Relaxed point defects in Ti8O2N3 (C2/m)

Each is one defect in a periodic cell, named by the atoms that it adds and removes. Nearby atoms may have rearranged, and its site needn't be the most stable one. Unless it was free, the lattice is the bulk crystal's, which may come from another functional.

One interstitial He atom (HeN15O10Ti40), relaxed in r2SCAN with the lattice free:
66
Lattice="-7.0514 -2.9059 4.8431 8.4771 0.2025 4.883 -5.0816 8.8258 0.2295" pbc="T T T"
Ti 0.731 1.636 1.147
Ti -1.628 0.048 1.242
Ti -4.419 4.528 1.232
Ti -1.69 5.985 1.338
Ti -1.769 3.029 1.368
Ti -4.319 7.426 1.481
O -3.51 -0.033 2.405
O 1.628 0.139 2.45
N -0.899 1.508 2.465
O 1.683 2.989 2.494
O -3.522 3.052 2.534
N -6.055 4.415 2.548
N -0.92 4.513 2.576
O -3.442 5.881 2.598
N -0.87 7.425 2.573
N -6.024 7.407 2.687
Ti 5.066 0.081 3.485
Ti -5.262 -0.035 3.614
Ti -2.634 1.483 3.629
Ti -2.614 -1.48 3.722
Ti -0.121 0.037 3.709
Ti -0.067 2.984 3.666
Ti -7.77 4.392 3.724
Ti 2.552 4.508 3.702
Ti 2.584 1.529 3.778
Ti -5.292 2.927 3.785
Ti -5.191 5.881 3.75
Ti -0.092 5.952 3.845
Ti -2.548 7.421 3.802
Ti -2.549 4.397 3.877
N -1.865 0.115 4.889
N -7.022 3.002 4.977
N 3.298 3.138 4.956
N -1.838 5.989 5.033
N -12.121 5.915 5.068
He 5.055 0.158 5.234
Ti -1.116 -1.268 6.138
Ti -3.614 0.201 6.064
Ti -1.148 1.725 6.058
Ti -6.283 4.626 6.12
Ti 1.518 0.23 6.2
Ti -6.263 1.634 6.241
Ti 4.028 1.784 6.244
Ti 1.572 3.198 6.164
Ti -3.563 6.079 6.245
Ti -3.639 3.149 6.271
Ti -1.059 4.622 6.298
Ti -8.775 6.06 6.339
Ti 1.575 6.152 6.348
Ti -1.106 7.487 6.268
N -2.848 -1.283 7.282
N 2.348 -1.308 7.288
O -0.244 0.242 7.35
N -2.788 1.617 7.351
N 2.352 1.701 7.406
O -0.177 3.064 7.417
O -5.387 3.158 7.437
N -2.779 4.606 7.485
O -5.308 5.982 7.45
O -0.178 6.126 7.532
Ti 0.631 -1.337 8.465
Ti -2.024 0.131 8.576
Ti -1.933 3.076 8.57
Ti 0.724 1.58 8.706
Ti -4.427 4.511 8.792
Ti -1.958 6.039 8.754

One N vacancy (N17O12Ti48), relaxed in r2SCAN:
77
Lattice="10.3097 0 0.0194 3.6638 0 -9.766 3.323 8.8608 4.8927" pbc="T T T"
N 3.666 0.004 -9.76
Ti 4.494 1.471 -8.567
Ti 7.075 0.009 -8.487
Ti 9.621 1.486 -8.528
N 7.903 1.496 -7.315
O 5.353 2.962 -7.339
O 10.453 2.962 -7.29
N 7.903 4.411 -7.315
Ti 13.887 2.897 -6.16
Ti 8.745 5.905 -6.165
Ti 8.73 0.009 -6.143
Ti 6.185 1.486 -6.102
Ti 11.312 1.471 -6.062
Ti 8.688 2.958 -6.074
Ti 6.207 4.43 -6.081
Ti 11.384 4.398 -6.074
Ti 13.848 5.899 -6.069
N 12.139 0.004 -4.87
N 6.982 2.952 -4.872
N 12.137 5.905 -4.871
Ti 2.603 1.484 -3.71
Ti 7.763 1.476 -3.666
Ti 5.279 2.965 -3.673
Ti 7.76 4.442 -3.665
Ti 12.922 4.448 -3.65
Ti 10.433 5.911 -3.664
Ti 12.917 7.385 -3.656
Ti 15.535 8.852 -3.687
Ti 5.23 0.002 -3.583
Ti 10.386 2.951 -3.575
Ti 5.229 5.926 -3.585
Ti 7.744 7.424 -3.642
O 3.512 2.957 -2.452
O 3.474 0.012 -2.437
O 8.668 0.012 -2.427
N 6.071 1.509 -2.432
N 11.226 1.456 -2.422
O 8.629 2.957 -2.411
N 6.071 4.422 -2.432
N 11.226 4.455 -2.422
O 8.667 5.914 -2.445
O 13.784 5.914 -2.399
N 6.071 7.419 -2.432
N 11.226 7.366 -2.422
O 8.648 8.849 -2.416
O 13.803 8.849 -2.429
Ti 6.912 0.002 -1.28
Ti 12.065 2.951 -1.269
Ti 6.913 5.926 -1.279
Ti 4.379 1.476 -1.198
Ti 9.538 1.484 -1.153
Ti 6.863 2.965 -1.191
Ti 4.381 4.442 -1.198
Ti 9.529 4.448 -1.194
Ti 12.018 5.911 -1.18
Ti 9.535 7.385 -1.188
Ti 14.707 7.424 -1.202
Ti 6.916 8.852 -1.157
N 5.159 2.952 0.008
N 10.314 5.905 0.027
Ti 3.453 2.958 1.211
Ti 5.935 4.43 1.217
Ti 11.068 4.398 1.23
Ti 8.603 5.899 1.225
Ti 5.935 7.385 1.214
Ti 11.09 7.383 1.236
Ti 13.75 8.858 1.236
Ti 8.565 2.897 1.316
Ti 3.397 5.905 1.301
N 9.394 4.448 2.461
O 6.839 5.894 2.455
O 11.949 5.894 2.467
N 4.239 7.402 2.451
N 9.394 7.356 2.461
Ti 7.698 7.383 3.686
Ti 12.853 7.385 3.708
Ti 5.038 8.858 3.686
